Relaxed structures from a DFT study of SiCl4 adsorbed on bare Au(111)

They can include metastable forms and reference structures, such as a clean host or a free molecule. Learned potentials proposed many of the starting structures, and made any amorphous part.

A slab (Au64Cl4Si), relaxed in r2SCAN+rVV10 with the first 32 atoms held:
69
Lattice="11.5975 0 0 -5.7987 10.0437 0 0 0 28" pbc="T T F"
Au 0 1.674 5
Au 2.899 1.674 5
Au 5.799 1.674 5
Au 8.698 1.674 5
Au -1.45 4.185 5
Au 1.45 4.185 5
Au 4.349 4.185 5
Au 7.248 4.185 5
Au -2.899 6.696 5
Au 0 6.696 5
Au 2.899 6.696 5
Au 5.799 6.696 5
Au -4.349 9.207 5
Au -1.45 9.207 5
Au 1.45 9.207 5
Au 4.349 9.207 5
Au 1.45 0.837 7.367
Au 4.349 0.837 7.367
Au 7.248 0.837 7.367
Au 10.148 0.837 7.367
Au 0 3.348 7.367
Au 2.899 3.348 7.367
Au 5.799 3.348 7.367
Au 8.698 3.348 7.367
Au -1.45 5.859 7.367
Au 1.45 5.859 7.367
Au 4.349 5.859 7.367
Au 7.248 5.859 7.367
Au -2.899 8.37 7.367
Au 0 8.37 7.367
Au 2.899 8.37 7.367
Au 5.799 8.37 7.367
Au 2.84 0.033 9.718
Au 5.74 0.034 9.718
Au 8.643 0.034 9.718
Au 11.542 0.033 9.717
Au 1.393 2.541 9.717
Au 4.292 2.542 9.716
Au 7.191 2.544 9.719
Au 10.091 2.543 9.717
Au -0.058 5.052 9.717
Au 2.843 5.05 9.717
Au 5.742 5.054 9.719
Au 8.64 5.053 9.719
Au -1.51 7.566 9.717
Au 1.392 7.565 9.718
Au 4.294 7.565 9.717
Au 7.191 7.566 9.716
Au -0.084 1.72 12.106
Au 2.816 1.721 12.107
Au 5.715 1.722 12.107
Au 8.616 1.723 12.103
Au -1.536 4.23 12.105
Au 1.366 4.226 12.101
Au 4.269 4.227 12.103
Au 7.164 4.232 12.108
Au -2.988 6.742 12.103
Au -0.087 6.739 12.089
Au 2.821 6.742 12.089
Au 5.717 6.742 12.106
Au -4.432 9.253 12.107
Au -1.538 9.257 12.103
Au 1.362 9.257 12.09
Au 4.271 9.254 12.101
Cl 2.815 6.18 15.382
Cl -0.415 6.9 15.381
Cl 1.826 9.338 15.391
Si 1.408 7.471 16.058
Cl 1.407 7.464 18.078

A slab (Au64Cl4Si), relaxed in r2SCAN+rVV10 with the first 32 atoms held:
69
Lattice="11.5975 0 0 -5.7987 10.0437 0 0 0 28" pbc="T T F"
Au 0 1.674 5
Au 2.899 1.674 5
Au 5.799 1.674 5
Au 8.698 1.674 5
Au -1.45 4.185 5
Au 1.45 4.185 5
Au 4.349 4.185 5
Au 7.248 4.185 5
Au -2.899 6.696 5
Au 0 6.696 5
Au 2.899 6.696 5
Au 5.799 6.696 5
Au -4.349 9.207 5
Au -1.45 9.207 5
Au 1.45 9.207 5
Au 4.349 9.207 5
Au 1.45 0.837 7.367
Au 4.349 0.837 7.367
Au 7.248 0.837 7.367
Au 10.148 0.837 7.367
Au 0 3.348 7.367
Au 2.899 3.348 7.367
Au 5.799 3.348 7.367
Au 8.698 3.348 7.367
Au -1.45 5.859 7.367
Au 1.45 5.859 7.367
Au 4.349 5.859 7.367
Au 7.248 5.859 7.367
Au -2.899 8.37 7.367
Au 0 8.37 7.367
Au 2.899 8.37 7.367
Au 5.799 8.37 7.367
Au 2.841 0.032 9.717
Au 5.741 0.034 9.718
Au 8.642 0.034 9.718
Au 11.541 0.032 9.717
Au 1.393 2.54 9.717
Au 4.293 2.542 9.717
Au 7.191 2.544 9.72
Au 10.09 2.542 9.718
Au -0.06 5.053 9.717
Au 2.845 5.053 9.718
Au 5.743 5.055 9.718
Au 8.639 5.055 9.717
Au -1.51 7.567 9.717
Au 1.392 7.568 9.718
Au 4.295 7.567 9.717
Au 7.192 7.566 9.716
Au -0.085 1.718 12.102
Au 2.818 1.718 12.104
Au 5.715 1.722 12.108
Au 8.614 1.722 12.107
Au -1.539 4.229 12.101
Au 1.367 4.229 12.087
Au 4.271 4.229 12.102
Au 7.164 4.232 12.108
Au -2.986 6.743 12.105
Au -0.088 6.745 12.089
Au 2.819 6.745 12.088
Au 5.719 6.743 12.104
Au -4.432 9.254 12.107
Au -1.535 9.257 12.105
Au 1.366 9.26 12.102
Au 4.267 9.256 12.104
Cl 1.314 3.921 15.375
Cl 3.061 6.732 15.384
Cl -0.248 6.838 15.38
Si 1.375 5.829 16.052
Cl 1.372 5.823 18.072

A slab (Au64Cl4Si), relaxed in rev-vdW-DF2 with the first 32 atoms held:
69
Lattice="11.688 0 0 -5.844 10.1221 0 0 0 28.2184" pbc="T T F"
Au 0 1.687 5.039
Au 2.922 1.687 5.039
Au 5.844 1.687 5.039
Au 8.766 1.687 5.039
Au -1.461 4.218 5.039
Au 1.461 4.218 5.039
Au 4.383 4.218 5.039
Au 7.305 4.218 5.039
Au -2.922 6.748 5.039
Au 0 6.748 5.039
Au 2.922 6.748 5.039
Au 5.844 6.748 5.039
Au -4.383 9.279 5.039
Au -1.461 9.279 5.039
Au 1.461 9.279 5.039
Au 4.383 9.279 5.039
Au 1.461 0.844 7.425
Au 4.383 0.844 7.425
Au 7.304 0.844 7.425
Au 10.227 0.844 7.425
Au 0 3.374 7.425
Au 2.922 3.374 7.425
Au 5.844 3.374 7.425
Au 8.766 3.374 7.425
Au -1.461 5.905 7.425
Au 1.461 5.905 7.425
Au 4.383 5.905 7.425
Au 7.304 5.905 7.425
Au -2.922 8.435 7.425
Au 0 8.435 7.425
Au 2.922 8.435 7.425
Au 5.844 8.435 7.425
Au 2.866 0.034 9.792
Au 5.785 0.033 9.793
Au 8.709 0.033 9.793
Au 11.634 0.033 9.793
Au 1.406 2.564 9.793
Au 4.325 2.564 9.793
Au 7.246 2.565 9.793
Au 10.172 2.565 9.793
Au -0.056 5.093 9.793
Au 2.866 5.092 9.793
Au 5.787 5.093 9.792
Au 8.709 5.095 9.794
Au -1.518 7.624 9.794
Au 1.404 7.622 9.793
Au 4.327 7.622 9.793
Au 7.249 7.624 9.794
Au -0.078 1.736 12.194
Au 2.841 1.734 12.199
Au 5.759 1.737 12.194
Au 8.683 1.738 12.183
Au -1.542 4.267 12.195
Au 1.38 4.265 12.198
Au 4.301 4.265 12.199
Au 7.222 4.268 12.197
Au -3.004 6.796 12.2
Au -0.083 6.794 12.195
Au 2.841 6.792 12.194
Au 5.764 6.794 12.197
Au -4.462 9.325 12.197
Au -1.546 9.326 12.197
Au 1.376 9.325 12.183
Au 4.304 9.324 12.183
Cl 8.679 1.969 15.583
Cl 1.187 9.198 15.582
Cl 4.516 9.218 15.579
Si 8.691 0.047 16.261
Cl 8.692 0.045 18.294

A slab (Au64Cl4Si), relaxed in vdW-DF2 with the first 32 atoms held:
69
Lattice="12.3119 0 0 -6.1559 10.6624 0 0 0 29.7248" pbc="T T F"
Au 0 1.777 5.308
Au 3.078 1.777 5.308
Au 6.156 1.777 5.308
Au 9.234 1.777 5.308
Au -1.539 4.443 5.308
Au 1.539 4.443 5.308
Au 4.617 4.443 5.308
Au 7.694 4.443 5.308
Au -3.078 7.109 5.308
Au 0 7.109 5.308
Au 3.078 7.109 5.308
Au 6.156 7.109 5.308
Au -4.617 9.774 5.308
Au -1.539 9.774 5.308
Au 1.539 9.774 5.308
Au 4.617 9.774 5.308
Au 1.539 0.889 7.821
Au 4.617 0.889 7.821
Au 7.694 0.889 7.821
Au 10.773 0.889 7.821
Au 0 3.554 7.821
Au 3.078 3.554 7.821
Au 6.156 3.554 7.821
Au 9.234 3.554 7.821
Au -1.539 6.22 7.821
Au 1.539 6.22 7.821
Au 4.617 6.22 7.821
Au 7.694 6.22 7.821
Au -3.078 8.886 7.821
Au 0 8.886 7.821
Au 3.078 8.886 7.821
Au 6.156 8.886 7.821
Au 3.015 0.035 10.312
Au 6.084 0.037 10.309
Au 9.171 0.035 10.306
Au 12.258 0.036 10.309
Au 1.481 2.703 10.314
Au 4.549 2.703 10.313
Au 7.625 2.707 10.308
Au 10.716 2.706 10.309
Au -0.062 5.366 10.313
Au 3.016 5.361 10.314
Au 6.092 5.366 10.312
Au 9.17 5.369 10.314
Au -1.605 8.031 10.314
Au 1.474 8.024 10.309
Au 4.558 8.024 10.309
Au 7.634 8.031 10.314
Au 9.133 1.84 12.825
Au 1.432 9.826 12.827
Au 4.526 9.823 12.829
Au -0.093 1.833 12.86
Au 2.98 1.831 12.875
Au 6.05 1.835 12.865
Au -1.638 4.502 12.865
Au 1.441 4.497 12.87
Au 4.519 4.497 12.875
Au 7.593 4.502 12.87
Au -3.179 7.164 12.875
Au -0.103 7.161 12.866
Au 2.981 7.157 12.861
Au 6.061 7.159 12.873
Au -4.71 9.827 12.873
Au -1.643 9.829 12.871
Cl 9.125 2.03 16.417
Cl 1.292 9.778 16.424
Cl 4.655 9.783 16.425
Si 9.128 0.09 17.11
Cl 9.127 0.096 19.165
